Relaxed structures from a DFT study of the bcc Mo(110) / 7.1 O atoms per nm² / bcc W(110) junction

They can include metastable forms and reference structures, such as a clean host or a free molecule. Learned potentials proposed many of the starting structures, and made any amorphous part.

The stack (Mo40O4W40), relaxed in r2SCAN under constraints:
84
Lattice="7.7401 0 0 2.58 7.2975 0 0 0 34" pbc="T T F"
Mo 3.87 0 6.5
Mo 1.29 0.912 6.5
Mo 6.45 1.824 6.5
Mo 3.87 2.737 6.5
Mo 1.29 3.649 6.5
Mo 6.45 4.561 6.5
Mo 3.87 5.473 6.5
Mo 9.03 6.385 6.5
Mo 0 0 8.722
Mo 5.16 0.912 8.722
Mo 2.58 1.824 8.722
Mo 7.74 2.737 8.722
Mo 5.16 3.649 8.722
Mo 2.58 4.561 8.722
Mo 7.74 5.473 8.722
Mo 5.16 6.385 8.722
Mo 3.857 0.023 10.949
Mo 1.285 0.951 10.947
Mo 6.468 4.546 10.93
Mo 3.898 5.436 10.922
Mo 6.434 1.859 10.956
Mo 3.843 2.775 10.971
Mo 1.299 3.627 10.965
Mo 9.039 6.412 10.969
Mo 5.125 6.337 13.005
Mo 2.637 7.246 12.985
Mo 5.075 1.089 13.12
Mo 7.783 5.365 13.108
Mo 2.54 4.609 13.245
Mo 2.545 1.947 13.304
Mo 7.664 2.816 13.301
Mo 5.125 3.732 13.267
O 6.728 0.962 14.377
O 7.175 6.797 14.424
O 2.106 0.281 14.575
Mo 3.907 5.589 15.494
Mo 6.362 4.773 15.648
Mo 3.811 3.071 15.69
Mo 8.982 4 15.688
Mo 8.72 6.63 15.738
Mo 6.298 2.295 15.873
Mo 3.663 0.401 15.97
Mo 1.255 1.536 15.964
O 2.795 7.125 16.204
W 5.029 4.066 18.037
W 2.471 4.924 18.027
W 7.62 5.856 18.014
W 7.589 0.431 18.117
W 5.041 1.324 18.071
W 2.454 2.257 18.079
W 7.599 3.163 18.066
W 5.058 6.764 18.086
W 3.743 0.405 20.309
W 1.165 1.327 20.324
W 6.324 2.241 20.314
W 3.757 3.157 20.32
W 8.907 4.063 20.299
W 6.322 4.971 20.306
W 3.733 5.879 20.304
W 8.9 6.791 20.312
W 5.033 4.061 22.548
W 7.611 0.412 22.558
W 5.035 1.323 22.557
W 2.457 2.237 22.556
W 7.615 3.149 22.553
W 2.453 4.975 22.554
W 7.61 5.883 22.555
W 5.032 6.797 22.554
W 3.744 0.413 24.805
W 1.164 1.325 24.805
W 6.324 2.237 24.805
W 3.744 3.149 24.805
W 8.904 4.061 24.805
W 6.324 4.974 24.805
W 3.744 5.886 24.805
W 8.904 6.798 24.805
W 7.614 0.413 27.051
W 5.034 1.325 27.051
W 2.454 2.237 27.051
W 7.614 3.149 27.051
W 5.034 4.061 27.051
W 2.454 4.974 27.051
W 7.614 5.886 27.051
W 5.034 6.798 27.051

The stack (Mo37O4W40), relaxed in r2SCAN under constraints:
81
Lattice="7.7401 0 0 2.58 7.2975 0 0 0 34" pbc="T T F"
Mo 3.87 0 6.5
Mo 1.29 0.912 6.5
Mo 6.45 1.824 6.5
Mo 3.87 2.737 6.5
Mo 1.29 3.649 6.5
Mo 6.45 4.561 6.5
Mo 3.87 5.473 6.5
Mo 9.03 6.385 6.5
Mo 0 0 8.722
Mo 5.16 0.912 8.722
Mo 2.58 1.824 8.722
Mo 7.74 2.737 8.722
Mo 5.16 3.649 8.722
Mo 2.58 4.561 8.722
Mo 7.74 5.473 8.722
Mo 5.16 6.385 8.722
Mo 6.438 1.806 10.946
Mo 3.864 2.719 10.935
Mo 1.287 3.627 10.935
Mo 6.434 4.572 10.913
Mo 3.865 5.487 10.944
Mo 9.045 6.393 10.932
Mo 3.869 0.011 10.969
Mo 1.293 0.902 10.965
Mo 7.663 2.747 13.114
Mo 5.156 3.675 13.119
Mo 2.578 4.533 13.119
Mo 7.756 5.432 13.087
Mo 0.061 0.041 13.199
Mo 5.186 0.885 13.197
Mo 2.514 1.824 13.197
Mo 5.253 6.417 13.197
O 0.252 0.105 15.325
O 5.204 0.855 15.318
O 2.381 1.8 15.324
Mo 4.203 2.588 15.304
Mo 8.952 3.574 15.318
Mo 6.377 4.605 15.317
Mo 3.668 5.453 15.306
Mo 8.871 6.261 15.302
O 5.432 6.477 15.327
W 0.058 0.037 17.418
W 5.187 0.89 17.424
W 2.53 1.821 17.422
W 5.24 6.411 17.428
W 7.682 2.745 17.516
W 5.161 3.658 17.51
W 2.578 4.541 17.502
W 7.756 5.446 17.541
W 3.876 0.009 19.7
W 1.296 0.901 19.702
W 6.448 1.811 19.716
W 3.867 2.726 19.717
W 1.293 3.633 19.723
W 6.439 4.569 19.743
W 3.871 5.483 19.711
W 9.043 6.388 19.719
W 0.006 0.001 21.96
W 5.165 0.912 21.959
W 2.585 1.822 21.957
W 7.747 2.733 21.955
W 5.163 3.649 21.957
W 2.584 4.56 21.96
W 7.743 5.475 21.956
W 5.163 6.391 21.959
W 1.292 0.911 24.207
W 6.453 1.823 24.207
W 3.872 2.735 24.207
W 1.292 3.647 24.207
W 6.453 4.56 24.207
W 3.872 5.472 24.207
W 9.033 6.384 24.207
W 6.453 7.296 24.207
W 5.163 0.911 26.453
W 2.582 1.823 26.453
W 7.743 2.735 26.453
W 5.163 3.647 26.453
W 2.582 4.56 26.453
W 7.743 5.472 26.453
W 5.163 6.384 26.453
W 2.582 7.296 26.453

One of the parted halves (Mo31O2), relaxed in r2SCAN with the first 16 atoms held:
33
Lattice="7.7401 0 0 2.58 7.2975 0 0 0 34" pbc="T T F"
Mo 3.87 0 6.5
Mo 1.29 0.912 6.5
Mo 6.45 1.824 6.5
Mo 3.87 2.737 6.5
Mo 1.29 3.649 6.5
Mo 6.45 4.561 6.5
Mo 3.87 5.473 6.5
Mo 9.03 6.385 6.5
Mo 0 0 8.722
Mo 5.16 0.912 8.722
Mo 2.58 1.824 8.722
Mo 7.74 2.737 8.722
Mo 5.16 3.649 8.722
Mo 2.58 4.561 8.722
Mo 7.74 5.473 8.722
Mo 5.16 6.385 8.722
Mo 1.29 0.912 10.915
Mo 3.893 2.704 10.942
Mo 6.45 4.56 10.912
Mo 9.007 6.418 10.941
Mo 6.467 1.839 10.978
Mo 1.301 3.657 10.98
Mo 3.859 5.465 10.98
Mo 6.433 7.282 10.978
Mo 7.784 2.774 13.016
Mo 5.117 6.347 13.016
Mo 7.743 0.041 13.117
Mo 2.576 1.782 13.116
Mo 5.2 3.64 13.123
Mo 2.581 4.561 13.127
Mo 7.7 5.48 13.122
O 3.614 3.092 14.219
O 9.283 6.03 14.22

One of the parted halves (Mo8O2W40), relaxed in r2SCAN with the first 16 atoms held:
50
Lattice="7.7401 0 0 2.58 7.2975 0 0 0 34" pbc="T T F"
W 1.593 0.474 24.61
W 6.753 1.386 24.61
W 4.173 2.299 24.61
W 1.593 3.211 24.61
W 6.753 4.123 24.61
W 4.173 5.035 24.61
W 9.333 5.947 24.61
W 6.753 6.859 24.61
W 5.463 0.474 26.856
W 2.883 1.386 26.856
W 8.043 2.299 26.856
W 5.463 3.211 26.856
W 2.883 4.123 26.856
W 8.043 5.035 26.856
W 5.463 5.947 26.856
W 2.883 6.859 26.856
O 5.081 1.034 14.513
O 3.264 6.3 14.513
Mo 1.5 0.491 15.671
Mo 6.7 1.448 15.656
Mo 4.078 2.359 15.696
Mo 1.579 3.17 15.731
Mo 6.766 4.162 15.732
Mo 4.267 4.974 15.696
Mo 9.385 5.885 15.657
Mo 6.845 6.842 15.671
W 5.465 0.461 17.848
W 2.881 6.871 17.848
W 2.883 1.386 17.86
W 8.055 2.301 17.877
W 5.471 3.196 17.864
W 2.874 4.136 17.863
W 8.03 5.031 17.877
W 5.462 5.947 17.859
W 1.596 0.475 20.121
W 6.755 1.386 20.119
W 4.173 2.295 20.109
W 1.59 3.208 20.118
W 6.755 4.125 20.118
W 4.172 5.038 20.109
W 9.33 5.947 20.119
W 6.749 6.858 20.121
W 5.462 0.475 22.361
W 2.883 1.387 22.36
W 8.042 2.299 22.36
W 5.461 3.211 22.362
W 2.884 4.122 22.362
W 8.043 5.035 22.36
W 5.462 5.946 22.36
W 2.884 6.858 22.361

One of the parted halves (Mo32O2), relaxed in r2SCAN with the first 16 atoms held:
34
Lattice="7.7401 0 0 2.58 7.2975 0 0 0 34" pbc="T T F"
Mo 3.87 0 6.5
Mo 1.29 0.912 6.5
Mo 6.45 1.824 6.5
Mo 3.87 2.737 6.5
Mo 1.29 3.649 6.5
Mo 6.45 4.561 6.5
Mo 3.87 5.473 6.5
Mo 9.03 6.385 6.5
Mo 0 0 8.722
Mo 5.16 0.912 8.722
Mo 2.58 1.824 8.722
Mo 7.74 2.737 8.722
Mo 5.16 3.649 8.722
Mo 2.58 4.561 8.722
Mo 7.74 5.473 8.722
Mo 5.16 6.385 8.722
Mo 3.886 0.005 10.937
Mo 3.855 2.732 10.937
Mo 1.302 0.89 10.95
Mo 6.439 1.846 10.951
Mo 1.289 3.646 10.959
Mo 6.45 4.573 10.968
Mo 3.87 5.461 10.968
Mo 9.031 6.388 10.959
Mo 7.651 0.06 13.103
Mo 5.146 0.869 13.07
Mo 2.596 1.868 13.07
Mo 7.831 2.677 13.103
Mo 5.206 3.585 13.147
Mo 2.673 4.54 13.133
Mo 7.649 5.495 13.134
Mo 5.116 6.452 13.147
O 6.825 4.008 14.284
O 3.498 6.026 14.284

One of the parted halves (Mo7O2W40), relaxed in r2SCAN with the first 16 atoms held:
49
Lattice="7.7401 0 0 2.58 7.2975 0 0 0 34" pbc="T T F"
W 1.593 0.474 24.61
W 6.753 1.386 24.61
W 4.173 2.299 24.61
W 1.593 3.211 24.61
W 6.753 4.123 24.61
W 4.173 5.035 24.61
W 9.333 5.947 24.61
W 6.753 6.859 24.61
W 5.463 0.474 26.856
W 2.883 1.386 26.856
W 8.043 2.299 26.856
W 5.463 3.211 26.856
W 2.883 4.123 26.856
W 8.043 5.035 26.856
W 5.463 5.947 26.856
W 2.883 6.859 26.856
O 5.199 3.581 14.557
O 3.147 6.488 14.557
Mo 1.586 0.5 15.681
Mo 4.18 2.271 15.682
Mo 6.776 4.106 15.681
Mo 4.173 5.034 15.676
Mo 9.311 5.963 15.681
Mo 1.629 3.239 15.784
Mo 6.716 6.831 15.784
W 5.453 0.466 17.845
W 8.053 2.307 17.845
W 2.886 4.125 17.848
W 5.46 5.945 17.848
W 2.883 1.386 17.896
W 5.48 3.187 17.864
W 8.043 5.035 17.899
W 2.866 6.883 17.864
W 1.6 0.474 20.114
W 6.753 1.386 20.111
W 4.166 2.299 20.114
W 1.585 3.205 20.125
W 6.754 4.13 20.114
W 4.173 5.035 20.122
W 9.331 5.94 20.114
W 6.76 6.865 20.125
W 5.464 0.474 22.352
W 2.883 1.386 22.361
W 8.042 2.298 22.352
W 5.464 3.209 22.368
W 2.885 4.124 22.357
W 8.043 5.035 22.361
W 5.46 5.946 22.357
W 2.881 6.861 22.368

One of the parted halves (Mo31O3), relaxed in r2SCAN with the first 16 atoms held:
34
Lattice="7.7401 0 0 2.58 7.2975 0 0 0 34" pbc="T T F"
Mo 3.87 0 6.5
Mo 1.29 0.912 6.5
Mo 6.45 1.824 6.5
Mo 3.87 2.737 6.5
Mo 1.29 3.649 6.5
Mo 6.45 4.561 6.5
Mo 3.87 5.473 6.5
Mo 9.03 6.385 6.5
Mo 0 0 8.722
Mo 5.16 0.912 8.722
Mo 2.58 1.824 8.722
Mo 7.74 2.737 8.722
Mo 5.16 3.649 8.722
Mo 2.58 4.561 8.722
Mo 7.74 5.473 8.722
Mo 5.16 6.385 8.722
Mo 1.293 0.917 10.877
Mo 6.452 4.559 10.945
Mo 9.002 6.432 10.93
Mo 6.452 1.846 11.006
Mo 3.885 2.715 10.952
Mo 1.3 3.674 10.977
Mo 3.857 5.464 10.97
Mo 6.44 7.289 10.983
Mo 7.866 2.671 13.037
Mo 5.059 6.439 12.993
Mo 7.713 0.026 13.121
Mo 2.584 1.817 13.111
Mo 2.583 4.619 13.087
Mo 5.161 3.668 13.227
Mo 7.632 5.443 13.241
O 9.227 6.08 14.243
O 3.561 3.145 14.254
O 6.841 3.907 14.279

One of the parted halves (Mo8OW40), relaxed in r2SCAN with the first 16 atoms held:
49
Lattice="7.7401 0 0 2.58 7.2975 0 0 0 34" pbc="T T F"
W 1.593 0.474 24.61
W 6.753 1.386 24.61
W 4.173 2.299 24.61
W 1.593 3.211 24.61
W 6.753 4.123 24.61
W 4.173 5.035 24.61
W 9.333 5.947 24.61
W 6.753 6.859 24.61
W 5.463 0.474 26.856
W 2.883 1.386 26.856
W 8.043 2.299 26.856
W 5.463 3.211 26.856
W 2.883 4.123 26.856
W 8.043 5.035 26.856
W 5.463 5.947 26.856
W 2.883 6.859 26.856
O 5.087 1.002 14.509
Mo 1.56 0.482 15.738
Mo 6.743 1.346 15.652
Mo 4.129 2.358 15.694
Mo 1.594 3.171 15.718
Mo 6.755 4.157 15.737
Mo 4.211 5.02 15.718
Mo 9.406 5.847 15.742
Mo 6.792 6.854 15.651
W 5.466 0.467 17.849
W 2.888 1.377 17.852
W 8.05 2.293 17.876
W 5.472 3.205 17.852
W 2.882 4.122 17.877
W 8.039 5.031 17.856
W 5.463 5.937 17.877
W 2.89 6.862 17.858
W 1.593 0.474 20.123
W 6.755 1.387 20.116
W 4.175 2.296 20.114
W 1.589 3.21 20.114
W 6.753 4.123 20.123
W 4.174 5.037 20.114
W 9.332 5.948 20.119
W 6.751 6.857 20.116
W 5.462 0.475 22.362
W 2.883 1.387 22.359
W 8.042 2.298 22.363
W 5.462 3.211 22.36
W 2.883 4.122 22.366
W 8.043 5.034 22.361
W 5.463 5.947 22.363
W 2.883 6.859 22.361

One of the parted halves (Mo32O2), relaxed in r2SCAN with the first 16 atoms held:
34
Lattice="7.7401 0 0 2.58 7.2975 0 0 0 34" pbc="T T F"
Mo 3.87 0 6.5
Mo 1.29 0.912 6.5
Mo 6.45 1.824 6.5
Mo 3.87 2.737 6.5
Mo 1.29 3.649 6.5
Mo 6.45 4.561 6.5
Mo 3.87 5.473 6.5
Mo 9.03 6.385 6.5
Mo 0 0 8.722
Mo 5.16 0.912 8.722
Mo 2.58 1.824 8.722
Mo 7.74 2.737 8.722
Mo 5.16 3.649 8.722
Mo 2.58 4.561 8.722
Mo 7.74 5.473 8.722
Mo 5.16 6.385 8.722
Mo 6.434 1.82 10.938
Mo 9.046 6.389 10.938
Mo 1.279 0.934 10.951
Mo 3.869 2.734 10.958
Mo 9.03 3.661 10.968
Mo 6.451 4.549 10.969
Mo 3.871 5.476 10.958
Mo 6.462 7.276 10.951
Mo 5.175 0.955 13.069
Mo 2.669 1.766 13.102
Mo 7.784 2.669 13.148
Mo 5.248 3.629 13.133
Mo 2.493 4.58 13.133
Mo 7.696 5.539 13.149
Mo 5.072 6.443 13.102
Mo 2.565 7.254 13.069
O 1.662 3.097 14.284
O 6.078 5.112 14.285

One of the parted halves (Mo7O2W40), relaxed in r2SCAN with the first 16 atoms held:
49
Lattice="7.7401 0 0 2.58 7.2975 0 0 0 34" pbc="T T F"
W 1.593 0.474 24.61
W 6.753 1.386 24.61
W 4.173 2.299 24.61
W 1.593 3.211 24.61
W 6.753 4.123 24.61
W 4.173 5.035 24.61
W 9.333 5.947 24.61
W 6.753 6.859 24.61
W 5.463 0.474 26.856
W 2.883 1.386 26.856
W 8.043 2.299 26.856
W 5.463 3.211 26.856
W 2.883 4.123 26.856
W 8.043 5.035 26.856
W 5.463 5.947 26.856
W 2.883 6.859 26.856
O 5.203 3.579 14.557
O 3.15 6.487 14.557
Mo 1.589 0.499 15.681
Mo 4.184 2.269 15.682
Mo 6.778 4.105 15.681
Mo 4.175 5.032 15.677
Mo 9.314 5.961 15.68
Mo 1.632 3.238 15.785
Mo 6.719 6.83 15.784
W 5.455 0.464 17.845
W 8.055 2.305 17.845
W 2.888 4.123 17.848
W 5.462 5.943 17.848
W 2.885 1.384 17.897
W 5.482 3.185 17.864
W 8.046 5.033 17.9
W 2.869 6.881 17.864
W 1.602 0.472 20.114
W 6.755 1.385 20.111
W 4.168 2.297 20.114
W 1.588 3.203 20.126
W 6.756 4.128 20.115
W 4.175 5.033 20.122
W 9.333 5.939 20.115
W 6.762 6.864 20.125
W 5.465 0.473 22.352
W 2.884 1.385 22.361
W 8.043 2.298 22.353
W 5.466 3.208 22.368
W 2.886 4.124 22.357
W 8.044 5.034 22.361
W 5.461 5.945 22.357
W 2.882 6.861 22.368

One of the parted halves (Mo32O), relaxed in r2SCAN with the first 16 atoms held:
33
Lattice="7.7401 0 0 2.58 7.2975 0 0 0 34" pbc="T T F"
Mo 3.87 0 6.5
Mo 1.29 0.912 6.5
Mo 6.45 1.824 6.5
Mo 3.87 2.737 6.5
Mo 1.29 3.649 6.5
Mo 6.45 4.561 6.5
Mo 3.87 5.473 6.5
Mo 9.03 6.385 6.5
Mo 0 0 8.722
Mo 5.16 0.912 8.722
Mo 2.58 1.824 8.722
Mo 7.74 2.737 8.722
Mo 5.16 3.649 8.722
Mo 2.58 4.561 8.722
Mo 7.74 5.473 8.722
Mo 5.16 6.385 8.722
Mo 3.879 2.728 10.935
Mo 6.445 4.564 10.933
Mo 9.032 6.372 10.936
Mo 3.881 0.006 10.96
Mo 1.291 0.908 10.964
Mo 6.459 1.815 10.965
Mo 1.3 3.64 10.966
Mo 3.865 5.469 10.96
Mo 5.125 0.92 13.064
Mo 7.7 2.792 13.106
Mo 5.163 3.609 13.08
Mo 2.585 4.598 13.066
Mo 7.777 5.457 13.081
Mo 5.234 6.281 13.058
Mo 2.58 1.786 13.151
Mo 2.616 7.285 13.152
O 0.924 1.427 14.283

One of the parted halves (Mo7O3W40), relaxed in r2SCAN with the first 16 atoms held:
50
Lattice="7.7401 0 0 2.58 7.2975 0 0 0 34" pbc="T T F"
W 1.593 0.474 24.61
W 6.753 1.386 24.61
W 4.173 2.299 24.61
W 1.593 3.211 24.61
W 6.753 4.123 24.61
W 4.173 5.035 24.61
W 9.333 5.947 24.61
W 6.753 6.859 24.61
W 5.463 0.474 26.856
W 2.883 1.386 26.856
W 8.043 2.299 26.856
W 5.463 3.211 26.856
W 2.883 4.123 26.856
W 8.043 5.035 26.856
W 5.463 5.947 26.856
W 2.883 6.859 26.856
O 3.358 0.798 14.521
O 5.166 3.636 14.54
O 3.129 6.541 14.541
Mo 1.644 0.559 15.581
Mo 4.148 2.299 15.592
Mo 6.744 4.11 15.692
Mo 4.121 5.046 15.714
Mo 9.333 5.995 15.682
Mo 1.561 3.319 15.803
Mo 6.775 6.728 15.759
W 5.448 0.475 17.821
W 8.039 2.303 17.846
W 5.443 5.946 17.847
W 2.88 1.388 17.869
W 5.473 3.198 17.865
W 2.884 4.129 17.855
W 8.037 5.037 17.929
W 2.854 6.892 17.878
W 1.596 0.474 20.117
W 6.746 1.39 20.111
W 4.167 2.303 20.114
W 1.587 3.2 20.124
W 6.752 4.13 20.12
W 4.172 5.036 20.126
W 9.333 5.944 20.112
W 6.756 6.872 20.119
W 5.464 0.473 22.351
W 2.882 1.386 22.36
W 8.041 2.298 22.354
W 5.462 3.208 22.365
W 2.883 4.125 22.358
W 8.04 5.034 22.361
W 5.461 5.947 22.359
W 2.88 6.862 22.365

One of the parted halves (Mo32O3), relaxed in r2SCAN with the first 16 atoms held:
35
Lattice="7.7401 0 0 2.58 7.2975 0 0 0 34" pbc="T T F"
Mo 3.87 0 6.5
Mo 1.29 0.912 6.5
Mo 6.45 1.824 6.5
Mo 3.87 2.737 6.5
Mo 1.29 3.649 6.5
Mo 6.45 4.561 6.5
Mo 3.87 5.473 6.5
Mo 9.03 6.385 6.5
Mo 0 0 8.722
Mo 5.16 0.912 8.722
Mo 2.58 1.824 8.722
Mo 7.74 2.737 8.722
Mo 5.16 3.649 8.722
Mo 2.58 4.561 8.722
Mo 7.74 5.473 8.722
Mo 5.16 6.385 8.722
Mo 3.87 2.744 10.938
Mo 6.439 4.558 10.937
Mo 3.883 0.008 10.953
Mo 1.307 0.909 10.96
Mo 6.479 1.789 10.973
Mo 9.024 3.642 10.954
Mo 3.868 5.481 10.965
Mo 9.025 6.363 10.961
Mo 5.075 0.952 13.094
Mo 2.548 1.737 13.14
Mo 7.731 2.834 13.098
Mo 5.228 3.549 13.091
Mo 2.653 4.552 13.117
Mo 7.835 5.474 13.141
Mo 5.146 6.319 13.113
Mo 7.731 0.015 13.245
O 0.896 1.471 14.321
O 4.272 4.913 14.286
O 8.635 6.941 14.321

One of the parted halves (Mo7OW40), relaxed in r2SCAN with the first 16 atoms held:
48
Lattice="7.7401 0 0 2.58 7.2975 0 0 0 34" pbc="T T F"
W 1.593 0.474 24.61
W 6.753 1.386 24.61
W 4.173 2.299 24.61
W 1.593 3.211 24.61
W 6.753 4.123 24.61
W 4.173 5.035 24.61
W 9.333 5.947 24.61
W 6.753 6.859 24.61
W 5.463 0.474 26.856
W 2.883 1.386 26.856
W 8.043 2.299 26.856
W 5.463 3.211 26.856
W 2.883 4.123 26.856
W 8.043 5.035 26.856
W 5.463 5.947 26.856
W 2.883 6.859 26.856
O 3.172 6.456 14.558
Mo 1.563 0.496 15.688
Mo 4.198 5.006 15.712
Mo 9.326 5.979 15.684
Mo 4.11 2.307 15.766
Mo 1.636 3.243 15.766
Mo 6.764 4.188 15.763
Mo 6.711 6.826 15.768
W 5.46 0.469 17.846
W 8.046 2.299 17.847
W 2.885 1.404 17.874
W 5.477 3.193 17.864
W 2.871 4.141 17.864
W 8.028 5.039 17.877
W 5.449 5.964 17.864
W 2.863 6.888 17.868
W 1.595 0.476 20.121
W 6.751 1.388 20.114
W 4.167 2.303 20.114
W 1.583 3.21 20.118
W 6.751 4.131 20.115
W 4.171 5.037 20.125
W 9.33 5.946 20.121
W 6.756 6.869 20.118
W 5.461 0.477 22.356
W 2.881 1.388 22.36
W 8.041 2.301 22.356
W 5.464 3.21 22.369
W 2.883 4.125 22.361
W 8.042 5.037 22.36
W 5.46 5.947 22.361
W 2.881 6.863 22.365
